Relaxed structures: amorphous SiO2/HfO2 with an oxide layer of 75% W and 25% Zr

Each slab has the added oxide between SiO2 below and HfO2 above. Learned potentials melted, quenched and relaxed it. DFT then relaxed only its middle, for up to 12 steps.

A slab (Hf24O118Si24W6Zr2), relaxed in r2SCAN:
174
Lattice="10.5 0 0 0 10.5 0 0 0 30" pbc="T T F"
O 7.371 4.934 5.11
O 4.651 5.591 5.082
O 2.756 3.813 5.318
O 6.246 7.569 5.296
O 1.428 1.684 5.357
O 9.384 2.866 5.351
O 9.777 0.232 5.621
Si 6.162 5.963 5.599
O 4.251 1.66 5.784
Si 10.389 1.69 5.925
Si 8.045 3.649 5.938
Si 3.29 5.213 5.9
O 2.093 6.323 5.913
O 6.211 10.37 5.922
Si 2.782 2.344 6.006
O 6.855 2.518 5.961
O 8.3 8.687 6.07
Si 6.706 8.83 6.242
O 0.492 8.458 6.26
Si 5.757 1.38 6.397
Si 9.676 9.382 6.505
Si 1.117 7.121 6.951
O 6.214 5.723 7.204
O 8.59 4.231 7.378
O 3.717 4.89 7.431
O 10.267 6.33 7.437
O 10.495 1.789 7.557
O 2.528 2.356 7.624
O 6.161 8.542 7.739
O 5.701 1.542 8.01
O 9.468 9.701 8.076
O 0.676 4.146 8.242
Si 9.78 4.975 8.203
Si 5.046 5.304 8.236
O 2.06 7.514 8.222
Si 1.121 2.605 8.398
Si 5.284 8.264 9.046
O 5.457 3.959 9.082
O 3.876 9.108 9.084
O 4.886 6.653 9.184
Si 5.458 2.348 9.408
Si 2.39 8.507 9.437
O 9.272 5.475 9.631
Si 9.964 9.742 9.603
O 1.079 9.429 9.681
O 1.181 2.213 9.968
O 9.654 0.706 10.212
O 4.122 1.801 10.2
O 6.235 8.693 10.26
O 6.69 1.948 10.412
O 9.019 8.673 10.393
O 3.159 4.768 10.51
O 2.694 7.603 10.764
Si 10.374 1.975 10.913
O 9.474 3.313 10.96
Si 9.118 4.895 11.136
Si 7.583 8.795 11.159
O 7.543 5.052 11.506
W 3.447 6.102 11.52
Si 3.837 1.2 11.698
Si 6.775 1.16 11.838
O 2.924 10.336 11.821
O 7.583 10.259 11.824
O 5.213 6.168 12.093
O 10.045 5.702 12.18
O 7.459 7.604 12.23
O 5.288 0.82 12.324
O 0.096 1.602 12.475
Si 6.825 6.12 12.489
O 3.209 2.313 12.695
O 2.313 5.926 12.834
O 7.594 2.067 12.915
O 1.084 8.663 13.048
Si 2.321 9.704 13.256
Zr 0.368 6.855 13.616
W 9.225 1.773 13.8
O 7.088 5.736 14.002
O 3.5 8.888 14.047
O 1.952 0.546 14.109
Si 2.774 1.954 14.244
O 4.22 4.975 14.647
O 9.102 0.377 14.768
O 9.478 3.121 14.807
O 2.033 3.326 14.778
O 9.234 6.991 14.761
O 4.016 1.712 15.226
O 1.328 6.031 15.188
O 5.888 7.398 15.458
W 2.817 4.838 15.584
W 7.593 6.692 15.636
Zr 4.222 8.447 15.832
O 1.008 8.71 16.275
O 5.86 9.961 16.332
O 0.982 1.124 16.464
O 3.245 6.765 16.505
O 7.561 5.298 16.693
O 7.957 8.021 16.842
Hf 4.971 1.148 16.851
O 3.378 9.915 17.047
O 3.322 4.08 17.141
O 6.13 2.661 17.279
O 0.567 4.897 17.263
Hf 1.272 6.969 17.324
W 1.219 10.21 17.393
Hf 6.936 9.319 18.035
O 9.276 3.279 18.383
Hf 7.144 3.965 18.43
O 10.288 10.077 18.418
O 7.957 0.347 18.54
O 10.323 6.761 18.727
O 1.962 8.474 18.692
O 5.193 0.426 18.805
O 2.203 0.594 18.867
W 10.37 4.609 18.894
O 5.418 5.283 18.915
O 5.296 8.277 18.863
O 2.2 5.977 18.975
Hf 3.575 4.506 19.19
O 8.567 5.273 19.32
Hf 3.651 9.551 19.323
O 1.196 3.474 19.657
O 7.97 8.504 19.663
O 3.771 2.744 20.055
O 6.669 3.065 20.07
Hf 9.038 10.235 20.119
Hf 5.255 6.825 20.42
Hf 5.572 1.557 20.518
Hf 1.91 1.723 20.493
Hf 8.922 6.928 20.464
Hf 1.561 7.305 20.482
O 3.506 8.112 20.719
O 10.404 8.432 20.768
O 0.199 0.698 20.901
O 0.168 5.655 20.885
O 7.137 0.338 21
O 3.622 0.381 20.962
O 3.768 5.534 20.952
O 7.048 6.22 21.013
O 1.88 1.678 22.609
O 5.375 1.677 22.603
O 8.884 1.68 22.601
O 1.881 6.927 22.605
O 5.378 6.928 22.605
O 8.881 6.931 22.602
O 1.879 4.405 22.799
O 5.376 4.406 22.794
O 8.877 4.408 22.795
O 1.881 9.654 22.797
O 5.377 9.656 22.801
O 8.88 9.66 22.797
Hf 0.132 0.276 23.09
Hf 3.628 0.274 23.094
Hf 7.128 0.273 23.088
Hf 0.128 5.525 23.088
Hf 3.627 5.526 23.09
Hf 7.127 5.525 23.088
Hf 1.878 2.941 24.19
Hf 5.376 2.939 24.184
Hf 8.878 2.939 24.183
Hf 1.878 8.19 24.188
Hf 5.378 8.189 24.189
Hf 8.879 8.192 24.185
O 7.129 1.65 24.554
O 0.128 1.65 24.56
O 3.629 1.651 24.563
O 0.126 4.091 24.614
O 3.628 4.092 24.616
O 7.125 4.089 24.61
O 0.129 6.902 24.557
O 3.628 6.9 24.56
O 7.13 6.9 24.557
O 0.129 9.343 24.614
O 3.627 9.341 24.621
O 7.129 9.341 24.614

A slab (Hf24O118Si24W6Zr2), relaxed in r2SCAN:
174
Lattice="10.5 0 0 0 10.5 0 0 0 31" pbc="T T F"
O 0.847 8.879 5.459
O 0.932 1.259 5.675
O 0.265 6.257 5.786
O 2.784 7.264 5.802
Si 1.23 7.497 6.23
Si 0.783 10.255 6.311
O 1.045 3.868 6.38
O 8.918 4.305 6.449
O 5.348 8.243 6.412
O 4.71 5.647 6.54
Si 10.377 4.962 6.693
Si 4.135 7.156 6.659
Si 1.398 2.364 6.804
O 9.794 10.191 6.907
O 8.168 1.87 7.03
O 2.973 2.084 7.106
O 4.761 0.127 7.196
O 6.418 3.913 7.227
O 2.071 10.156 7.329
Si 7.937 3.423 7.404
O 7.31 9.97 7.412
Si 5.804 9.42 7.48
Si 8.584 0.428 7.654
Si 3.33 0.616 7.735
Si 5.347 4.935 7.855
O 1.03 7.616 7.859
O 0.608 2.029 8.185
O 3.703 7.353 8.217
O 10.328 5.417 8.255
O 4.253 4.157 8.764
O 5.888 6.121 8.877
O 8.192 3.64 8.977
Si 0.256 6.779 9.024
O 5.713 8.797 8.984
O 9.165 0.664 9.176
O 3.46 0.611 9.343
Si 4.938 7.411 9.274
Si 0.003 1.447 9.562
O 9.41 7.574 9.688
O 2.52 2.733 10.303
Si 3.9 3.595 10.266
O 1.283 6.633 10.255
O 1.051 0.557 10.424
Si 9.035 3.847 10.38
Si 2.557 1.122 10.542
O 10.156 2.702 10.468
O 4.578 7.434 10.842
O 9.87 5.146 10.874
O 4.993 2.647 11.078
O 3.604 4.877 11.176
Si 8.761 7.849 11.22
O 6.376 0.483 11.493
Si 0.441 6.176 11.575
O 7.359 7.119 11.623
O 8.507 9.422 11.592
O 8.128 3.576 11.7
O 3.456 0.647 11.777
Si 4.984 1.242 11.947
O 9.986 7.326 12.193
Si 7.694 0.065 12.396
Zr 5.524 7.152 12.521
O 8.728 1.276 12.69
Si 3.016 5.036 12.68
O 1.538 5.74 12.654
Si 8.866 2.851 12.966
O 10.445 3.126 13.276
O 2.639 3.556 13.283
O 4.169 5.895 13.402
O 5.046 1.06 13.553
O 5.146 8.764 13.562
O 7.182 10.216 13.919
Si 1.32 3.146 14.136
O 8.038 3.463 14.228
Si 5.556 10.191 14.281
O 5.298 3.292 14.667
O 6.83 5.954 14.669
O 1.652 1.701 14.84
O 1.172 4.449 15.165
W 6.641 4.056 15.332
O 7.434 8.363 15.793
O 5.077 10.281 15.796
O 9.977 10.017 15.954
W 0.948 0.607 16.264
O 10.274 2.169 16.33
W 6.184 6.863 16.278
O 4.675 7.749 16.506
O 2.45 10.123 16.46
O 5.576 5.147 16.582
O 7.281 3.141 16.779
W 0.79 5.09 16.842
W 8.288 9.568 16.928
O 1.186 6.755 17.113
O 9.562 4.736 17.18
Hf 4.388 9.574 17.577
O 6.58 9.884 17.73
Hf 9.082 2.741 17.754
O 7.036 6.863 17.803
O 8.485 0.749 17.931
O 1.794 4.06 17.864
O 0.91 0.792 18.044
O 8.963 8.472 18.021
O 4.715 0.3 19.182
O 5.034 8.247 19.198
O 2.647 9.177 19.224
O 10.343 2.84 19.423
Hf 6.756 0.656 19.522
O 7.849 2.643 19.524
O 0.257 5.777 19.611
O 5.543 5.44 19.711
O 7.962 5.407 19.69
O 2.729 5.806 19.691
O 2.454 2.15 19.826
O 5.524 2.644 19.759
Zr 6.788 7.337 19.831
Hf 1.536 0.291 19.936
O 0.149 9.182 19.905
Hf 1.637 4.043 19.969
Hf 1.515 7.473 19.954
O 7.381 9.289 20.073
W 6.745 4.059 20.279
Hf 4.315 9.233 20.91
O 8.262 0.714 21.093
Hf 4.054 2.033 21.112
Hf 9.423 2.331 21.167
Hf 9.5 5.739 21.166
Hf 4.101 5.837 21.172
O 8.365 7.421 21.245
Hf 9.155 9.337 21.202
O 3.03 7.647 21.334
O 2.996 0.251 21.371
O 3.185 3.969 21.357
O 5.581 0.486 21.52
O 0.266 0.688 21.539
O 0.341 4.018 21.634
O 8.159 3.966 21.606
O 5.588 7.447 21.576
O 5.652 4.118 21.737
O 0.387 7.319 21.654
O 4.425 2.257 23.276
O 9.672 2.255 23.272
O 4.42 5.748 23.278
O 9.669 5.748 23.28
O 4.423 9.247 23.279
O 9.671 9.245 23.278
O 6.948 2.25 23.468
O 1.697 2.251 23.473
O 6.946 5.749 23.475
O 1.695 5.75 23.481
O 1.697 9.248 23.476
O 6.947 9.249 23.473
Hf 0.585 0.5 23.759
Hf 5.835 0.5 23.762
Hf 0.582 3.999 23.765
Hf 5.831 3.999 23.761
Hf 0.582 7.499 23.768
Hf 5.832 7.497 23.762
Hf 3.169 2.25 24.86
Hf 8.419 2.25 24.857
Hf 3.168 5.748 24.865
Hf 8.417 5.748 24.863
Hf 3.168 9.248 24.863
Hf 8.417 9.248 24.861
O 4.462 0.502 25.232
O 9.711 0.502 25.227
O 4.46 3.999 25.234
O 9.711 3.998 25.237
O 4.459 7.498 25.233
O 9.709 7.499 25.238
O 2.022 0.5 25.286
O 7.272 0.501 25.286
O 2.019 3.998 25.292
O 7.27 3.998 25.286
O 2.019 7.501 25.296
O 7.269 7.5 25.289
